Relaxed crystal structures

Ca2GeSiN4 (Pbca), relaxed in r2SCAN:
{"group": "Pbca", "cell": {"a": 5.231, "b": 10.329, "c": 15.018}, "sites": [["Ca", "8c", 0.7386, 0.0095, 0.0678], ["Ca", "8c", 0.8596, 0.2806, 0.1915], ["Si", "8c", 0.2213, 0.0184, 0.1896], ["Ge", "8c", 0.3242, 0.2708, 0.0641], ["N", "8c", 0.6772, 0.2711, 0.0453], ["N", "8c", 0.2063, 0.4392, 0.0893], ["N", "8c", 0.4081, 0.9744, 0.2814], ["N", "8c", 0.2628, 0.1818, 0.1686]]}

Ca2GeSiN4 (Pc), relaxed in r2SCAN:
{"group": "Pn", "cell": {"a": 5.208, "b": 5.317, "c": 7.495, "beta": 90.09}, "sites": [["Si", "2a", 0, 0.8077, 0.126], ["Ge", "2a", 0.4983, 0.6931, 0.8747], ["Ca", "2a", 0.9684, 0.8101, 0.6231], ["Ca", "2a", 0.4706, 0.6937, 0.3785], ["N", "2a", 0.3288, 0.7658, 0.0853], ["N", "2a", 0.8476, 0.732, 0.9254], ["N", "2a", 0.431, 0.8735, 0.6672], ["N", "2a", 0.9308, 0.6459, 0.3245]]}
